Relaxed structures from a DFT study of H at the coincidence interface of Ru(0001) with Ti(0001)

They can include metastable forms and reference structures, such as a clean host or a free molecule. Learned potentials proposed many of the starting structures, and made any amorphous part.

A periodic cell (HRu96Ti52), relaxed in r2SCAN with the first 29 atoms held:
149
Lattice="10.8168 0 0 -5.4084 9.3676 0 -5.4084 3.1225 21.8611" pbc="T T T"
Ti -4.581 6.018 18.827
Ti 5.49 3.174 18.908
Ti -2.504 3.744 18.884
Ti 0.239 4.628 18.886
Ti 3.228 5.356 18.884
Ti -1.746 6.794 18.908
Ti 1.175 7.486 18.897
Ti -6.671 8.085 18.908
Ti -3.651 8.953 18.884
Ti -0.779 9.666 18.897
Ti -8.731 10.269 18.897
Ti -5.787 10.888 18.886
Ti -2.787 11.906 18.886
Ru 3.575 4.398 21.034
Ru -4.574 4.484 21.018
Ru -1.848 4.523 21.034
Ru -5.912 6.779 21.018
Ru -3.257 6.791 21.018
Ru -0.455 6.775 21.002
Ru 2.245 6.794 21.012
Ru -4.653 9.132 21.034
Ru -1.913 9.085 21.012
Ru 0.827 9.14 21.046
Ru -7.3 9.213 21.002
Ru -0.58 11.433 21.002
Ru -8.667 11.541 21.012
Ru 0.93 4.431 21.095
Ru -3.303 11.407 21.095
Ru -5.962 11.584 21.095
Ru -0.525 2.112 1.32
Ru 2.183 2.115 1.32
Ru 4.906 2.117 1.341
Ru 7.612 2.124 1.349
Ru 3.546 4.439 1.311
Ru -1.868 4.478 1.311
Ru 0.826 4.459 1.32
Ru 6.255 4.455 1.309
Ru -3.236 6.815 1.309
Ru -0.536 6.816 1.341
Ru 2.178 6.774 1.348
Ru 4.875 6.784 1.309
Ru -4.603 9.138 1.312
Ru 3.524 9.122 1.341
Ru -1.895 9.156 1.348
Ru 0.828 9.141 1.363
Ru 0.828 1.335 3.434
Ru 3.529 1.343 3.437
Ru 8.951 1.334 3.438
Ru -0.522 3.676 3.433
Ru 2.18 3.675 3.433
Ru 4.888 3.681 3.429
Ru 7.599 3.683 3.434
Ru -1.88 6.019 3.428
Ru 0.823 6.011 3.438
Ru 3.534 6.007 3.433
Ru 6.237 6.018 3.436
Ru -3.238 8.364 3.433
Ru 4.886 8.355 3.429
Ru 6.244 1.342 3.455
Ru -0.534 8.362 3.455
Ru 2.184 8.351 3.455
Ru -0.521 2.116 5.591
Ru 2.182 2.116 5.591
Ru 4.878 2.108 5.59
Ru 7.587 2.11 5.596
Ru -1.87 4.449 5.585
Ru 6.232 4.449 5.568
Ru 0.831 4.457 5.591
Ru 3.526 4.458 5.584
Ru -3.215 6.798 5.568
Ru -0.51 6.795 5.59
Ru 2.182 6.805 5.595
Ru 4.883 6.809 5.569
Ru -4.572 9.148 5.585
Ru -1.868 9.14 5.596
Ru 0.83 9.141 5.587
Ru 3.533 9.153 5.59
Ru 0.834 1.333 7.705
Ru 3.527 1.315 7.712
Ru 6.221 1.337 7.715
Ru -1.886 1.352 7.712
Ru -3.246 3.674 7.682
Ru -0.524 3.676 7.704
Ru 2.183 3.681 7.704
Ru 4.863 3.668 7.676
Ru -4.577 6.018 7.656
Ru -1.852 6.003 7.676
Ru 0.853 6.021 7.711
Ru 3.543 6.038 7.682
Ru -3.212 8.344 7.683
Ru -0.513 8.344 7.715
Ru -5.926 8.387 7.676
Ru 2.193 8.375 7.715
Ru -1.903 4.389 9.849
Ru 3.493 4.517 9.849
Ru 6.144 4.484 9.784
Ru -3.197 6.702 9.786
Ru 4.96 6.871 9.785
Ru 0.832 9.141 9.835
Ru -0.491 2.126 9.868
Ru 2.162 2.137 9.867
Ru 4.823 2.124 9.872
Ru 7.52 2.137 9.888
Ru 0.825 4.428 9.869
Ru -0.492 6.74 9.872
Ru 2.239 6.852 9.888
Ru -4.502 9.15 9.851
Ru -1.854 9.069 9.889
Ru 3.575 9.194 9.873
Ti -2.001 2.111 11.978
Ti 3.831 3.558 12.004
Ti -3.981 4.258 11.993
Ti -1.246 5.166 12
Ti 1.562 5.743 11.976
Ti 4.411 6.385 11.989
Ti -3.358 7.42 11.992
Ti -0.427 8.014 11.989
Ti 2.43 8.623 11.989
Ti -5.509 9.337 12.001
Ti -2.484 10.207 11.98
Ti 0.477 10.791 11.992
Ti 0.831 2.898 12.063
H -4.581 6.02 12.457
Ti 2.511 2.439 14.328
Ti 5.415 3.137 14.285
Ti -2.46 3.809 14.305
Ti 0.384 4.585 14.327
Ti 3.262 5.289 14.302
Ti -4.582 6.018 14.31
Ti -1.677 6.75 14.283
Ti 1.237 7.454 14.281
Ti -6.666 8.169 14.283
Ti -3.728 8.961 14.304
Ti -0.84 9.63 14.283
Ti 2.086 10.342 14.282
Ti -5.82 11.036 14.328
Ti 0.827 2.898 16.628
Ti 3.793 3.639 16.581
Ti -4.133 4.308 16.561
Ti -1.297 5.095 16.58
Ti 1.644 5.767 16.604
Ti -6.286 6.486 16.561
Ti -3.323 7.262 16.561
Ti -0.43 7.942 16.609
Ti 2.493 8.652 16.608
Ti -5.422 9.325 16.581
Ti -2.503 10.126 16.606
Ti 0.418 10.828 16.608
Ti -7.474 11.534 16.605

A periodic cell (HRu96Ti52), relaxed in r2SCAN with the first 29 atoms held:
149
Lattice="10.8168 0 0 -5.4084 9.3676 0 -5.4084 3.1225 21.8611" pbc="T T T"
Ti -4.581 6.018 18.827
Ti 5.49 3.174 18.908
Ti -2.504 3.744 18.884
Ti 0.239 4.628 18.886
Ti 3.228 5.356 18.884
Ti -1.746 6.794 18.908
Ti 1.175 7.486 18.897
Ti -6.671 8.085 18.908
Ti -3.651 8.953 18.884
Ti -0.779 9.666 18.897
Ti -8.731 10.269 18.897
Ti -5.787 10.888 18.886
Ti -2.787 11.906 18.886
Ru 3.575 4.398 21.034
Ru -4.574 4.484 21.018
Ru -1.848 4.523 21.034
Ru -5.912 6.779 21.018
Ru -3.257 6.791 21.018
Ru -0.455 6.775 21.002
Ru 2.245 6.794 21.012
Ru -4.653 9.132 21.034
Ru -1.913 9.085 21.012
Ru 0.827 9.14 21.046
Ru -7.3 9.213 21.002
Ru -0.58 11.433 21.002
Ru -8.667 11.541 21.012
Ru 0.93 4.431 21.095
Ru -3.303 11.407 21.095
Ru -5.962 11.584 21.095
Ru -0.525 2.115 1.32
Ru 2.183 2.118 1.319
Ru 4.905 2.12 1.341
Ru 7.612 2.127 1.347
Ru 3.546 4.442 1.31
Ru -1.869 4.481 1.31
Ru 0.826 4.462 1.319
Ru 6.254 4.459 1.308
Ru -3.237 6.819 1.308
Ru -0.537 6.819 1.34
Ru 2.177 6.777 1.348
Ru 4.874 6.787 1.309
Ru -4.604 9.141 1.311
Ru 3.524 9.125 1.341
Ru -1.896 9.159 1.348
Ru 0.828 9.144 1.363
Ru 0.827 1.34 3.433
Ru 3.528 1.348 3.437
Ru 8.949 1.34 3.438
Ru -0.524 3.682 3.431
Ru 2.18 3.681 3.433
Ru 4.887 3.686 3.427
Ru 7.597 3.689 3.432
Ru -1.882 6.025 3.428
Ru 0.822 6.016 3.437
Ru 3.534 6.012 3.432
Ru 6.236 6.024 3.436
Ru -3.24 8.37 3.433
Ru 4.885 8.361 3.428
Ru 6.242 1.347 3.454
Ru -0.535 8.367 3.454
Ru 2.183 8.356 3.454
Ru -0.523 2.124 5.59
Ru 2.181 2.123 5.589
Ru 4.877 2.116 5.589
Ru 7.585 2.12 5.591
Ru -1.871 4.457 5.583
Ru 0.829 4.465 5.588
Ru 3.524 4.466 5.584
Ru 6.229 4.459 5.566
Ru -3.219 6.806 5.566
Ru -0.511 6.803 5.589
Ru 2.18 6.812 5.595
Ru 4.881 6.817 5.569
Ru -1.87 9.147 5.595
Ru 0.83 9.148 5.585
Ru -4.574 9.156 5.584
Ru 3.531 9.16 5.588
Ru 0.832 1.342 7.699
Ru 3.526 1.323 7.71
Ru 6.218 1.342 7.711
Ru -1.889 1.363 7.71
Ru -3.251 3.69 7.676
Ru -0.526 3.688 7.699
Ru 2.182 3.691 7.701
Ru 4.861 3.678 7.674
Ru -4.581 6.031 7.66
Ru -1.857 6.014 7.671
Ru 0.852 6.031 7.71
Ru 3.543 6.048 7.683
Ru -5.93 8.398 7.678
Ru -3.215 8.353 7.683
Ru -0.511 8.354 7.715
Ru 2.19 8.385 7.717
Ru 7.514 2.168 9.848
Ru -1.905 4.405 9.846
Ru 6.129 4.505 9.793
Ru -3.198 6.711 9.783
Ru 4.956 6.894 9.797
Ru 0.832 9.151 9.847
Ru -0.493 2.14 9.863
Ru 2.161 2.148 9.861
Ru 4.82 2.13 9.873
Ru 0.821 4.438 9.863
Ru 3.491 4.523 9.851
Ru -0.495 6.748 9.872
Ru 2.24 6.856 9.89
Ru -1.859 9.079 9.882
Ru -4.504 9.164 9.854
Ru 3.563 9.218 9.874
Ti -1.995 2.126 11.944
Ti 3.831 3.543 12.005
Ti -3.988 4.269 11.994
Ti -1.241 5.149 12.005
Ti 1.578 5.704 11.976
Ti 4.469 6.335 12.001
Ti -3.374 7.377 12.002
Ti -0.425 7.993 11.987
Ti 2.461 8.525 11.992
Ti -5.513 9.306 11.994
Ti -2.488 10.182 11.979
Ti 0.449 10.778 11.978
Ti 0.845 2.867 12.061
H 2.144 10.275 12.537
Ti 2.515 2.423 14.329
Ti 5.407 3.13 14.286
Ti -2.455 3.806 14.302
Ti 0.388 4.56 14.329
Ti 3.277 5.269 14.305
Ti -4.577 5.994 14.259
Ti -1.68 6.726 14.282
Ti 1.237 7.415 14.286
Ti -6.638 8.121 14.291
Ti -3.736 8.943 14.302
Ti -0.85 9.618 14.289
Ti -5.815 11.027 14.325
Ti 2.094 10.317 14.369
Ti 0.831 2.887 16.632
Ti 3.789 3.625 16.587
Ti -4.131 4.314 16.557
Ti -1.288 5.091 16.584
Ti 1.651 5.755 16.606
Ti -6.256 6.46 16.566
Ti -3.34 7.241 16.557
Ti -0.426 7.938 16.604
Ti 2.503 8.614 16.61
Ti -5.43 9.325 16.578
Ti -2.509 10.109 16.607
Ti 0.4 10.829 16.607
Ti -7.458 11.548 16.605

A periodic cell (HRu96Ti52), relaxed in r2SCAN with the first 29 atoms held:
149
Lattice="10.8168 0 0 -5.4084 9.3676 0 -5.4084 3.1225 21.8611" pbc="T T T"
Ti -4.581 6.018 18.827
Ti 5.49 3.174 18.908
Ti -2.504 3.744 18.884
Ti 0.239 4.628 18.886
Ti 3.228 5.356 18.884
Ti -1.746 6.794 18.908
Ti 1.175 7.486 18.897
Ti -6.671 8.085 18.908
Ti -3.651 8.953 18.884
Ti -0.779 9.666 18.897
Ti -8.731 10.269 18.897
Ti -5.787 10.888 18.886
Ti -2.787 11.906 18.886
Ru 3.575 4.398 21.034
Ru -4.574 4.484 21.018
Ru -1.848 4.523 21.034
Ru -5.912 6.779 21.018
Ru -3.257 6.791 21.018
Ru -0.455 6.775 21.002
Ru 2.245 6.794 21.012
Ru -4.653 9.132 21.034
Ru -1.913 9.085 21.012
Ru 0.827 9.14 21.046
Ru -7.3 9.213 21.002
Ru -0.58 11.433 21.002
Ru -8.667 11.541 21.012
Ru 0.93 4.431 21.095
Ru -3.303 11.407 21.095
Ru -5.962 11.584 21.095
Ru -0.526 2.112 1.32
Ru 2.182 2.115 1.32
Ru 4.905 2.117 1.34
Ru 7.611 2.124 1.348
Ru 3.545 4.439 1.31
Ru -1.869 4.478 1.31
Ru 0.825 4.458 1.32
Ru 6.253 4.455 1.308
Ru -3.238 6.815 1.309
Ru -0.537 6.816 1.34
Ru 2.176 6.773 1.347
Ru 4.873 6.783 1.308
Ru -4.604 9.137 1.311
Ru 3.522 9.121 1.34
Ru -1.897 9.155 1.348
Ru 0.826 9.141 1.363
Ru 0.826 1.335 3.432
Ru 3.527 1.342 3.437
Ru 8.948 1.334 3.437
Ru -0.525 3.676 3.433
Ru 2.179 3.675 3.432
Ru 4.886 3.68 3.428
Ru 7.596 3.684 3.433
Ru -1.883 6.019 3.428
Ru 0.821 6.011 3.438
Ru 3.532 6.006 3.432
Ru 6.235 6.017 3.435
Ru -3.241 8.364 3.433
Ru 4.884 8.354 3.428
Ru 6.241 1.342 3.455
Ru -0.535 8.361 3.454
Ru 2.182 8.35 3.453
Ru -0.524 2.116 5.59
Ru 2.179 2.115 5.589
Ru 4.874 2.107 5.59
Ru 7.583 2.112 5.593
Ru -1.874 4.449 5.585
Ru 6.229 4.449 5.569
Ru 0.829 4.457 5.59
Ru 3.522 4.455 5.586
Ru -3.219 6.796 5.569
Ru -0.513 6.794 5.59
Ru 2.179 6.803 5.593
Ru 4.88 6.806 5.566
Ru -4.575 9.147 5.583
Ru -1.872 9.14 5.594
Ru 0.827 9.141 5.587
Ru 3.529 9.153 5.585
Ru 0.83 1.332 7.7
Ru 3.522 1.313 7.713
Ru 6.218 1.338 7.715
Ru -1.892 1.358 7.707
Ru -3.252 3.675 7.684
Ru -0.528 3.677 7.702
Ru 2.178 3.676 7.704
Ru 4.86 3.666 7.679
Ru -4.582 6.016 7.66
Ru -1.858 6.002 7.676
Ru 0.851 6.023 7.713
Ru 3.538 6.035 7.681
Ru -3.215 8.34 7.678
Ru -0.518 8.342 7.71
Ru -5.93 8.383 7.667
Ru 2.189 8.375 7.711
Ru 6.126 4.483 9.802
Ru -3.204 6.694 9.791
Ru 4.948 6.87 9.781
Ru -4.512 9.138 9.835
Ru 0.828 9.138 9.836
Ru 3.575 9.21 9.835
Ru -0.497 2.124 9.863
Ru 2.151 2.129 9.874
Ru 4.817 2.115 9.87
Ru 7.517 2.138 9.887
Ru -1.905 4.391 9.853
Ru 0.819 4.433 9.867
Ru 3.484 4.509 9.854
Ru -0.496 6.743 9.876
Ru 2.237 6.849 9.882
Ru -1.861 9.066 9.882
Ti -1.992 2.139 11.971
Ti 3.846 3.545 12.004
Ti -3.969 4.289 12.005
Ti -1.234 5.18 12.002
Ti 1.591 5.76 11.977
Ti 4.498 6.327 11.989
Ti -3.355 7.4 11.997
Ti -0.422 8.021 11.992
Ti 2.416 8.654 11.96
Ti -5.464 9.395 11.992
Ti -2.478 10.197 11.976
Ti 0.486 10.81 11.996
Ti 0.852 2.937 12.065
H -6.682 8.086 12.504
Ti 2.521 2.433 14.327
Ti 5.422 3.156 14.288
Ti -2.45 3.825 14.305
Ti 0.393 4.6 14.328
Ti 3.282 5.263 14.307
Ti -4.56 6.003 14.267
Ti -1.674 6.751 14.284
Ti 1.238 7.468 14.282
Ti -6.657 8.168 14.348
Ti -3.723 8.955 14.306
Ti -0.833 9.64 14.282
Ti 2.093 10.348 14.281
Ti -5.802 11.05 14.326
Ti 0.835 2.905 16.629
Ti 3.793 3.628 16.588
Ti -4.128 4.324 16.566
Ti -1.287 5.097 16.583
Ti 1.659 5.778 16.6
Ti -6.255 6.46 16.56
Ti -3.339 7.249 16.559
Ti -0.432 7.942 16.609
Ti 2.484 8.657 16.607
Ti -5.407 9.343 16.584
Ti -2.5 10.12 16.607
Ti 0.423 10.831 16.608
Ti -7.469 11.535 16.601

A periodic cell (HRu96Ti52), relaxed in r2SCAN with the first 29 atoms held:
149
Lattice="10.8168 0 0 -5.4084 9.3676 0 -5.4084 3.1225 21.8611" pbc="T T T"
Ti -4.581 6.018 18.827
Ti 5.49 3.174 18.908
Ti -2.504 3.744 18.884
Ti 0.239 4.628 18.886
Ti 3.228 5.356 18.884
Ti -1.746 6.794 18.908
Ti 1.175 7.486 18.897
Ti -6.671 8.085 18.908
Ti -3.651 8.953 18.884
Ti -0.779 9.666 18.897
Ti -8.731 10.269 18.897
Ti -5.787 10.888 18.886
Ti -2.787 11.906 18.886
Ru 3.575 4.398 21.034
Ru -4.574 4.484 21.018
Ru -1.848 4.523 21.034
Ru -5.912 6.779 21.018
Ru -3.257 6.791 21.018
Ru -0.455 6.775 21.002
Ru 2.245 6.794 21.012
Ru -4.653 9.132 21.034
Ru -1.913 9.085 21.012
Ru 0.827 9.14 21.046
Ru -7.3 9.213 21.002
Ru -0.58 11.433 21.002
Ru -8.667 11.541 21.012
Ru 0.93 4.431 21.095
Ru -3.303 11.407 21.095
Ru -5.962 11.584 21.095
Ru -0.526 2.115 1.319
Ru 2.182 2.118 1.32
Ru 4.905 2.12 1.34
Ru 7.611 2.127 1.348
Ru 3.546 4.442 1.31
Ru -1.869 4.481 1.31
Ru 0.826 4.461 1.32
Ru 6.253 4.458 1.308
Ru -3.237 6.819 1.307
Ru -0.537 6.819 1.34
Ru 2.176 6.777 1.348
Ru 4.874 6.787 1.308
Ru -4.604 9.14 1.311
Ru 3.523 9.124 1.341
Ru -1.897 9.159 1.348
Ru 0.828 9.144 1.362
Ru 0.827 1.34 3.432
Ru 3.528 1.348 3.436
Ru 8.949 1.339 3.437
Ru -0.524 3.682 3.432
Ru 2.179 3.681 3.431
Ru 4.887 3.686 3.428
Ru 7.597 3.689 3.431
Ru -1.882 6.025 3.427
Ru 0.822 6.016 3.437
Ru 3.534 6.011 3.432
Ru 6.235 6.024 3.436
Ru -3.24 8.369 3.433
Ru 4.885 8.36 3.427
Ru 6.242 1.347 3.454
Ru -0.535 8.367 3.453
Ru 2.182 8.355 3.455
Ru -0.523 2.124 5.585
Ru 2.18 2.124 5.588
Ru 4.876 2.117 5.588
Ru 7.584 2.12 5.593
Ru -1.874 4.457 5.581
Ru 0.83 4.465 5.59
Ru 3.525 4.465 5.585
Ru 6.229 4.458 5.568
Ru -3.219 6.805 5.564
Ru -0.511 6.803 5.587
Ru 2.181 6.81 5.594
Ru 4.881 6.817 5.569
Ru -1.869 9.149 5.593
Ru 0.829 9.148 5.586
Ru -4.576 9.156 5.583
Ru 3.532 9.159 5.588
Ru 0.832 1.342 7.7
Ru 3.526 1.323 7.709
Ru 6.219 1.344 7.712
Ru -1.891 1.36 7.706
Ru -3.25 3.686 7.68
Ru -0.53 3.691 7.697
Ru 2.183 3.689 7.702
Ru 4.862 3.677 7.679
Ru -4.583 6.03 7.661
Ru -1.856 6.014 7.67
Ru 0.852 6.032 7.71
Ru 3.543 6.047 7.685
Ru -5.929 8.394 7.678
Ru -3.214 8.354 7.675
Ru -0.514 8.352 7.711
Ru 2.193 8.383 7.717
Ru -0.497 2.152 9.821
Ru -1.908 4.409 9.848
Ru 6.132 4.502 9.794
Ru -3.199 6.718 9.769
Ru 4.961 6.894 9.809
Ru 0.831 9.148 9.836
Ru -4.495 9.163 9.848
Ru 2.159 2.147 9.861
Ru 4.824 2.128 9.875
Ru 7.519 2.151 9.873
Ru 0.816 4.436 9.859
Ru 3.487 4.522 9.858
Ru -0.494 6.749 9.875
Ru 2.236 6.856 9.888
Ru -1.857 9.081 9.885
Ru 3.561 9.211 9.87
Ti -2.029 2.098 11.969
Ti 0.88 2.885 12.045
Ti 3.856 3.531 12.002
Ti -3.98 4.246 11.998
Ti -1.23 5.139 11.999
Ti 1.578 5.734 11.98
Ti 4.444 6.329 12
Ti -3.356 7.355 11.996
Ti -0.422 7.995 11.996
Ti 2.437 8.588 11.987
Ti -5.522 9.22 11.98
Ti -2.477 10.168 11.979
Ti 0.485 10.772 11.991
H -5.745 10.965 12.566
Ti 2.537 2.425 14.334
Ti 5.427 3.131 14.285
Ti -2.464 3.807 14.311
Ti 0.399 4.565 14.325
Ti 3.281 5.255 14.309
Ti -4.576 5.999 14.255
Ti -1.676 6.721 14.281
Ti 1.243 7.431 14.284
Ti -6.656 8.125 14.286
Ti -3.725 8.914 14.309
Ti -0.83 9.615 14.286
Ti 2.083 10.321 14.285
Ti -5.806 11.015 14.406
Ti 0.849 2.905 16.632
Ti 3.798 3.619 16.59
Ti -4.135 4.325 16.563
Ti -1.278 5.078 16.58
Ti 1.655 5.76 16.605
Ti -6.26 6.46 16.563
Ti -3.334 7.228 16.561
Ti -0.431 7.933 16.607
Ti 2.503 8.645 16.605
Ti -5.414 9.293 16.587
Ti -2.511 10.107 16.603
Ti 0.419 10.821 16.608
Ti -7.495 11.534 16.608

A periodic cell (HRu96Ti52), relaxed in r2SCAN with the first 29 atoms held:
149
Lattice="10.8168 0 0 -5.4084 9.3676 0 -5.4084 3.1225 21.8611" pbc="T T T"
Ti -4.581 6.018 18.827
Ti 5.49 3.174 18.908
Ti -2.504 3.744 18.884
Ti 0.239 4.628 18.886
Ti 3.228 5.356 18.884
Ti -1.746 6.794 18.908
Ti 1.175 7.486 18.897
Ti -6.671 8.085 18.908
Ti -3.651 8.953 18.884
Ti -0.779 9.666 18.897
Ti -8.731 10.269 18.897
Ti -5.787 10.888 18.886
Ti -2.787 11.906 18.886
Ru 3.575 4.398 21.034
Ru -4.574 4.484 21.018
Ru -1.848 4.523 21.034
Ru -5.912 6.779 21.018
Ru -3.257 6.791 21.018
Ru -0.455 6.775 21.002
Ru 2.245 6.794 21.012
Ru -4.653 9.132 21.034
Ru -1.913 9.085 21.012
Ru 0.827 9.14 21.046
Ru -7.3 9.213 21.002
Ru -0.58 11.433 21.002
Ru -8.667 11.541 21.012
Ru 0.93 4.431 21.095
Ru -3.303 11.407 21.095
Ru -5.962 11.584 21.095
Ru -0.524 2.114 1.32
Ru 2.184 2.117 1.319
Ru 4.908 2.12 1.341
Ru 7.613 2.126 1.349
Ru 3.548 4.441 1.31
Ru -1.867 4.481 1.309
Ru 0.828 4.461 1.32
Ru 6.255 4.458 1.308
Ru -3.236 6.818 1.307
Ru -0.535 6.819 1.34
Ru 2.179 6.776 1.347
Ru 4.876 6.786 1.308
Ru -4.602 9.14 1.311
Ru 3.525 9.124 1.341
Ru -1.894 9.159 1.347
Ru 0.829 9.144 1.362
Ru 0.83 1.339 3.433
Ru 3.531 1.347 3.436
Ru 8.953 1.338 3.438
Ru -0.52 3.68 3.432
Ru 2.183 3.68 3.432
Ru 4.89 3.685 3.427
Ru 7.601 3.688 3.432
Ru -1.878 6.024 3.426
Ru 0.825 6.015 3.436
Ru 3.537 6.011 3.432
Ru 6.239 6.023 3.434
Ru -3.237 8.369 3.432
Ru 4.888 8.36 3.428
Ru 6.245 1.346 3.455
Ru -0.532 8.366 3.453
Ru 2.186 8.355 3.454
Ru -0.519 2.122 5.589
Ru 2.186 2.122 5.59
Ru 4.88 2.114 5.589
Ru 7.59 2.116 5.593
Ru -1.866 4.455 5.58
Ru 0.835 4.464 5.588
Ru 3.529 4.465 5.583
Ru 6.235 4.458 5.564
Ru -3.213 6.806 5.565
Ru -0.505 6.802 5.588
Ru 2.185 6.81 5.593
Ru 4.886 6.816 5.569
Ru -1.865 9.147 5.594
Ru 0.834 9.147 5.585
Ru -4.569 9.155 5.585
Ru 3.535 9.159 5.59
Ru 0.836 1.342 7.703
Ru 3.532 1.323 7.713
Ru 6.225 1.343 7.715
Ru -1.885 1.36 7.713
Ru -3.246 3.682 7.671
Ru -0.518 3.683 7.701
Ru 2.188 3.689 7.702
Ru 4.869 3.676 7.67
Ru -4.574 6.03 7.656
Ru -1.851 6.014 7.669
Ru 0.859 6.029 7.71
Ru 3.547 6.047 7.682
Ru -5.924 8.394 7.676
Ru -3.208 8.353 7.682
Ru -0.51 8.353 7.71
Ru 2.196 8.382 7.717
Ru -1.896 4.407 9.812
Ru 3.503 4.522 9.849
Ru 6.143 4.5 9.774
Ru -3.189 6.717 9.78
Ru 4.971 6.888 9.795
Ru 0.835 9.148 9.838
Ru -0.489 2.134 9.871
Ru 2.168 2.149 9.865
Ru 4.825 2.136 9.874
Ru 7.519 2.157 9.882
Ru 0.828 4.433 9.867
Ru -0.487 6.75 9.869
Ru 2.241 6.856 9.883
Ru -1.852 9.081 9.888
Ru -4.498 9.162 9.852
Ru 3.571 9.203 9.876
Ti -2.024 2.049 11.955
Ti 3.797 3.544 12.008
Ti -4.068 4.264 12.012
Ti -1.255 5.177 11.984
Ti 1.56 5.728 11.971
Ti 4.425 6.36 11.993
Ti -3.391 7.372 11.995
Ti -0.447 8.002 11.994
Ti 2.421 8.591 11.99
Ti -5.518 9.292 12
Ti -2.508 10.18 11.985
Ti 0.45 10.768 11.986
Ti 0.814 2.867 12.059
H -2.38 3.792 12.544
Ti 2.498 2.426 14.329
Ti 5.381 3.132 14.292
Ti 0.387 4.582 14.331
Ti 3.267 5.275 14.303
Ti -4.601 6.013 14.26
Ti -1.687 6.733 14.286
Ti 1.225 7.436 14.282
Ti -6.671 8.146 14.284
Ti -3.747 8.935 14.302
Ti -0.85 9.615 14.288
Ti 2.075 10.318 14.28
Ti -5.833 11.003 14.33
Ti -2.453 3.798 14.383
Ti 0.811 2.891 16.625
Ti 3.776 3.625 16.588
Ti -4.157 4.329 16.561
Ti -1.278 5.104 16.592
Ti 1.651 5.76 16.605
Ti -6.27 6.469 16.563
Ti -3.34 7.236 16.557
Ti -0.436 7.936 16.61
Ti 2.488 8.64 16.608
Ti -5.424 9.316 16.584
Ti -2.511 10.113 16.604
Ti 0.419 10.827 16.604
Ti -7.478 11.501 16.612
